Relaxed crystal structures

CuS (R-3m), no spin, relaxed in r2SCAN:
{"group": "R-3m", "cell": {"a": 3.817, "c": 16.51}, "sites": [["Cu", "6c", 0, 0, 0.4225], ["S", "6c", 0, 0, 0.0693]]}

CuS (P-3m1), relaxed in r2SCAN:
{"group": "P-3m1", "cell": {"a": 3.741, "c": 22.341}, "sites": [["Cu", "2d", "1/3", "2/3", 0.0402], ["Cu", "2d", "1/3", "2/3", 0.8281], ["Cu", "2c", 0, 0, 0.2994], ["Cu", "2d", "1/3", "2/3", 0.5482], ["S", "2d", "1/3", "2/3", 0.932], ["S", "2c", 0, 0, 0.1998], ["S", "2d", "1/3", "2/3", 0.3318], ["S", "2d", "1/3", "2/3", 0.4304]]}

CuS (R-3m), relaxed in r2SCAN:
{"group": "R-3m", "cell": {"a": 3.753, "c": 67.191}, "sites": [["Cu", "6c", 0, 0, 0.3201], ["Cu", "6c", 0, 0, 0.3904], ["Cu", "6c", 0, 0, 0.0991], ["Cu", "6c", 0, 0, 0.4809], ["S", "6c", 0, 0, 0.3558], ["S", "6c", 0, 0, 0.0661], ["S", "6c", 0, 0, 0.2231], ["S", "6c", 0, 0, 0.1909]]}

Cu4S3 (R-3m), relaxed in PBEsol:
{"group": "R-3m", "cell": {"a": 3.763, "c": 52.686}, "sites": [["Cu", "6c", 0, 0, 0.3655], ["Cu", "6c", 0, 0, 0.2503], ["Cu", "6c", 0, 0, 0.4521], ["Cu", "6c", 0, 0, 0.1526], ["S", "6c", 0, 0, 0.0201], ["S", "6c", 0, 0, 0.4089], ["S", "6c", 0, 0, 0.1971]]}

Cu11S9 (R3m), relaxed in r2SCAN:
{"group": "R3m", "cell": {"a": 3.785, "c": 78.808}, "sites": [["Cu", "3a", 0, 0, 0.6667], ["Cu", "3a", 0, 0, 0.363], ["Cu", "3a", 0, 0, 0.3036], ["Cu", "3a", 0, 0, 0.7402], ["Cu", "3a", 0, 0, 0.5931], ["Cu", "3a", 0, 0, 0.4422], ["Cu", "3a", 0, 0, 0.2281], ["Cu", "3a", 0, 0, 0.799], ["Cu", "3a", 0, 0, 0.5352], ["Cu", "3a", 0, 0, 0.1547], ["Cu", "3a", 0, 0, 0.8523], ["S", "3a", 0, 0, 0.3332], ["S", "3a", 0, 0, 0.0383], ["S", "3a", 0, 0, 0.9615], ["S", "3a", 0, 0, 0.0651], ["S", "3a", 0, 0, 0.9348], ["S", "3a", 0, 0, 0.7693], ["S", "3a", 0, 0, 0.5634], ["S", "3a", 0, 0, 0.477], ["S", "3a", 0, 0, 0.1839]]}

Cu4S3 (P-3m1), no spin, relaxed in r2SCAN:
{"group": "P-3m1", "cell": {"a": 3.783, "c": 19.973}, "sites": [["Cu", "2d", "1/3", "2/3", 0.0847], ["Cu", "2d", "1/3", "2/3", 0.7799], ["Cu", "2d", "1/3", "2/3", 0.3087], ["Cu", "2d", "1/3", "2/3", 0.5986], ["S", "2c", 0, 0, 0.0527], ["S", "2d", "1/3", "2/3", 0.201], ["S", "2d", "1/3", "2/3", 0.4156]]}

Cu5S3 (R-3m), relaxed in PBEsol:
{"group": "R-3m", "cell": {"a": 3.752, "c": 31.478}, "sites": [["Cu", "3b", 0, 0, 0.5], ["Cu", "6c", 0, 0, 0.3589], ["Cu", "6c", 0, 0, 0.2212], ["S", "3a", 0, 0, 0], ["S", "6c", 0, 0, 0.4318]]}

Cu7S4 (P63/mmc), no spin, relaxed in r2SCAN:
{"group": "P6_3/mmc", "cell": {"a": 3.818, "c": 29.661}, "sites": [["Cu", "4f", "1/3", "2/3", 0.0267], ["Cu", "4f", "1/3", "2/3", 0.6172], ["Cu", "4f", "1/3", "2/3", 0.1777], ["Cu", "2d", "1/3", "2/3", 0.75], ["S", "2a", 0, 0, 0], ["S", "4f", "1/3", "2/3", 0.1058], ["S", "2c", "1/3", "2/3", 0.25]]}

Cu5S3 (R-3m), no spin, relaxed in r2SCAN:
{"group": "R-3m", "cell": {"a": 3.793, "c": 31.811}, "sites": [["Cu", "3b", 0, 0, 0.5], ["Cu", "6c", 0, 0, 0.3589], ["Cu", "6c", 0, 0, 0.2237], ["S", "3a", 0, 0, 0], ["S", "6c", 0, 0, 0.4324]]}

Cu5S3 (C2/m), no spin, relaxed in r2SCAN:
{"group": "C2/m", "cell": {"a": 6.575, "b": 3.866, "c": 10.495, "beta": 106.88}, "sites": [["Cu", "2a", 0, 0, 0], ["Cu", "4i", 0.5754, 0, 0.168], ["Cu", "4i", 0.2932, 0, 0.4176], ["S", "2c", 0, 0, 0.5], ["S", "4i", 0.2498, 0, 0.1902]]}

Cu5S3 (C2/m), relaxed in PBEsol:
{"group": "C2/m", "cell": {"a": 6.509, "b": 3.862, "c": 10.242, "beta": 106.87}, "sites": [["Cu", "2a", 0, 0, 0], ["Cu", "4i", 0.5896, 0, 0.1656], ["Cu", "4i", 0.2943, 0, 0.4179], ["S", "2c", 0, 0, 0.5], ["S", "4i", 0.2628, 0, 0.1898]]}

Cu5S3 (P63/mmc), relaxed in PBEsol:
{"group": "P6_3/mmc", "cell": {"a": 3.752, "c": 21.013}, "sites": [["Cu", "2c", "1/3", "2/3", 0.25], ["Cu", "4f", "1/3", "2/3", 0.038], ["Cu", "4e", 0, 0, 0.172], ["S", "2a", 0, 0, 0], ["S", "4f", "1/3", "2/3", 0.148]]}

Cu5S3 (P63/mmc), relaxed in r2SCAN:
{"group": "P6_3/mmc", "cell": {"a": 3.792, "c": 21.251}, "sites": [["Cu", "2c", "1/3", "2/3", 0.25], ["Cu", "4f", "1/3", "2/3", 0.0382], ["Cu", "4e", 0, 0, 0.1683], ["S", "2a", 0, 0, 0], ["S", "4f", "1/3", "2/3", 0.1489]]}
